Relaxed point defects in Ti2NiSi2 (C2/m)

Each is one defect in a periodic cell, named by the atoms that it adds and removes. Nearby atoms may have rearranged, and its site needn't be the most stable one. Unless it was free, the lattice is the bulk crystal's, which may come from another functional.

One Ti vacancy (Ni12Si24Ti23), relaxed in r2SCAN:
59
Lattice="-9.4201 0 -0.0021 0.528 5.5872 7.8795 -1.0559 0 -15.7589" pbc="T T T"
Si -4.727 0 -15.224
Ni -8.403 0 -14.706
Si -7.154 0 -12.768
Si -2.376 1.752 -12.844
Ti -4.486 0 -12.619
Ti -9.16 1.89 -12.575
Ti -1.805 0 -11.007
Ti -6.511 1.854 -11.045
Si -8.606 0 -10.887
Si -3.847 1.858 -10.917
Ti -4.56 0 -9.298
Ti -9.265 1.864 -9.264
Ti -4.554 3.714 -9.291
Ni -7.321 0 -9.002
Ni -2.599 1.862 -9.01
Ni -7.338 3.725 -8.93
Si -1.57 0 -8.414
Si -6.278 1.858 -8.445
Si -1.589 3.732 -8.429
Si -8.9 0 -7.319
Si -4.198 1.856 -7.338
Si -8.974 3.742 -7.264
Ni -7.86 1.877 -6.778
Ni -3.167 3.716 -6.786
Ni -3.163 0 -6.747
Ti -5.914 0 -6.484
Ti -1.218 1.85 -6.473
Ti -5.913 3.726 -6.486
Si -1.848 3.835 -4.964
Si -1.887 0 -4.861
Si -6.597 1.86 -4.869
Ti -8.66 0 -4.724
Ti -3.939 1.888 -4.736
Ti -8.632 3.698 -4.695
Ti -5.981 0 -3.151
Ti -1.279 1.881 -3.156
Ti -5.983 3.734 -3.166
Si -3.344 0 -3.009
Si -8.048 1.843 -2.974
Si -3.319 3.73 -3.038
Ti -4.026 1.873 -1.411
Ti -8.737 3.723 -1.384
Ti -8.765 0 -1.349
Ni -2.08 0 -1.127
Ni -6.81 1.862 -1.051
Ni -2.071 3.725 -1.13
Si -5.725 0 -0.575
Si -5.75 3.729 -0.566
Si -1.061 1.855 -0.549
Si -3.67 3.731 0.541
Si -8.446 1.845 0.615
Ni -2.639 1.871 1.093
Ni -7.332 3.711 1.102
Ti -5.385 1.861 1.394
Ti -0.69 3.737 1.407
Si -6.069 3.727 3.01
Ti -3.411 3.7 3.144
Ti -0.751 3.707 4.724
Si -7.52 3.744 4.906

One Ni vacancy (Ni11Si24Ti24), relaxed in r2SCAN:
59
Lattice="-9.4201 0 -0.0021 0.528 5.5872 7.8795 -1.0559 0 -15.7589" pbc="T T T"
Si -4.769 0 -15.212
Ti -1.722 0 -14.371
Si -7.212 0 -12.809
Si -2.439 1.861 -12.756
Ti -4.513 0 -12.6
Ti -9.221 1.896 -12.581
Ti -1.814 0 -11.02
Ti -6.513 1.825 -11.038
Si -8.6 0 -10.906
Si -3.87 1.86 -10.874
Ti -4.563 0 -9.269
Ti -9.245 1.867 -9.259
Ti -4.567 3.729 -9.282
Ni -7.324 0 -9.005
Ni -2.608 1.87 -8.962
Ni -7.321 3.721 -8.985
Si -1.55 0 -8.433
Si -6.281 1.859 -8.446
Si -1.519 3.723 -8.421
Si -8.879 0 -7.307
Si -4.217 1.866 -7.31
Si -8.803 3.918 -7.274
Ni -3.154 0 -6.78
Ni -7.891 1.923 -6.777
Ni -3.155 3.735 -6.799
Ti -5.936 0 -6.487
Ti -1.197 1.87 -6.487
Ti -5.952 3.74 -6.495
Si -1.897 0 -4.879
Si -6.602 1.868 -4.875
Si -1.911 3.726 -4.876
Ti -8.664 0 -4.718
Ti -3.964 1.869 -4.725
Ti -8.693 3.692 -4.702
Ti -5.985 3.762 -3.159
Ti -5.983 0 -3.147
Ti -1.272 1.865 -3.145
Si -3.336 0 -2.997
Si -8.043 1.867 -3.004
Si -3.342 3.727 -2.995
Ti -8.74 0 -1.423
Ti -4.039 1.858 -1.403
Ti -8.717 3.72 -1.38
Ni -2.071 0 -1.08
Ni -6.793 1.866 -1.106
Ni -2.08 3.718 -1.082
Si -5.753 3.729 -0.566
Si -5.829 0 -0.517
Si -0.991 1.864 -0.542
Si -8.275 1.669 0.605
Si -3.689 3.721 0.569
Ni -2.627 1.852 1.081
Ni -7.363 3.664 1.103
Ti -5.424 1.847 1.384
Ti -0.669 3.717 1.393
Si -6.074 3.719 3.005
Ti -3.436 3.718 3.155
Ti -0.744 3.722 4.735
Si -7.515 3.72 4.875

One Si vacancy (Ni12Si23Ti24), relaxed in r2SCAN:
59
Lattice="-9.4201 0 -0.0021 0.528 5.5872 7.8795 -1.0559 0 -15.7589" pbc="T T T"
Si -4.712 0 -15.173
Ni -8.392 0 -14.611
Ti -1.693 0 -14.344
Si -7.113 0 -12.723
Si -2.408 1.842 -12.715
Ti -4.48 0 -12.569
Ti -9.184 1.861 -12.576
Ti -1.778 0 -10.974
Ti -6.493 1.892 -11.022
Si -8.551 0 -10.833
Si -3.842 1.862 -10.841
Ti -4.547 0 -9.251
Ti -4.537 3.73 -9.251
Ti -9.2 1.892 -9.249
Ni -7.285 3.737 -9.005
Ni -2.556 1.804 -8.934
Ni -7.405 0 -8.841
Si -6.289 1.852 -8.418
Si -1.543 3.717 -8.41
Si -1.339 0 -8.338
Si -4.189 1.863 -7.306
Si -8.834 3.662 -7.294
Ni -3.081 0 -6.821
Ni -7.969 1.611 -6.807
Ni -3.141 3.722 -6.738
Ti -5.883 0 -6.485
Ti -5.922 3.715 -6.476
Ti -1.2 1.912 -6.449
Si -1.877 0 -4.881
Si -6.615 1.844 -4.895
Ti -8.646 0 -4.78
Si -1.88 3.745 -4.836
Ti -3.952 1.876 -4.704
Ti -8.656 3.726 -4.696
Ti -5.958 0 -3.154
Ti -1.258 1.862 -3.128
Ti -5.965 3.695 -3.143
Si -3.313 0 -2.988
Si -8.038 1.835 -3.011
Si -3.314 3.725 -2.962
Ti -8.706 0 -1.365
Ti -4.01 1.857 -1.372
Ti -8.672 3.695 -1.37
Ni -2.05 0 -1.086
Ni -6.757 1.85 -1.125
Ni -2.028 3.783 -1.054
Si -5.731 0 -0.536
Si -1.015 1.87 -0.531
Si -5.761 3.736 -0.538
Si -8.306 1.926 0.585
Si -3.661 3.724 0.574
Ni -2.613 1.866 1.141
Ni -7.441 3.976 1.072
Ti -5.394 1.872 1.404
Ti -0.672 3.676 1.43
Si -6.087 3.744 2.985
Ti -3.424 3.712 3.175
Ti -0.73 3.726 4.752
Si -7.51 3.752 4.869
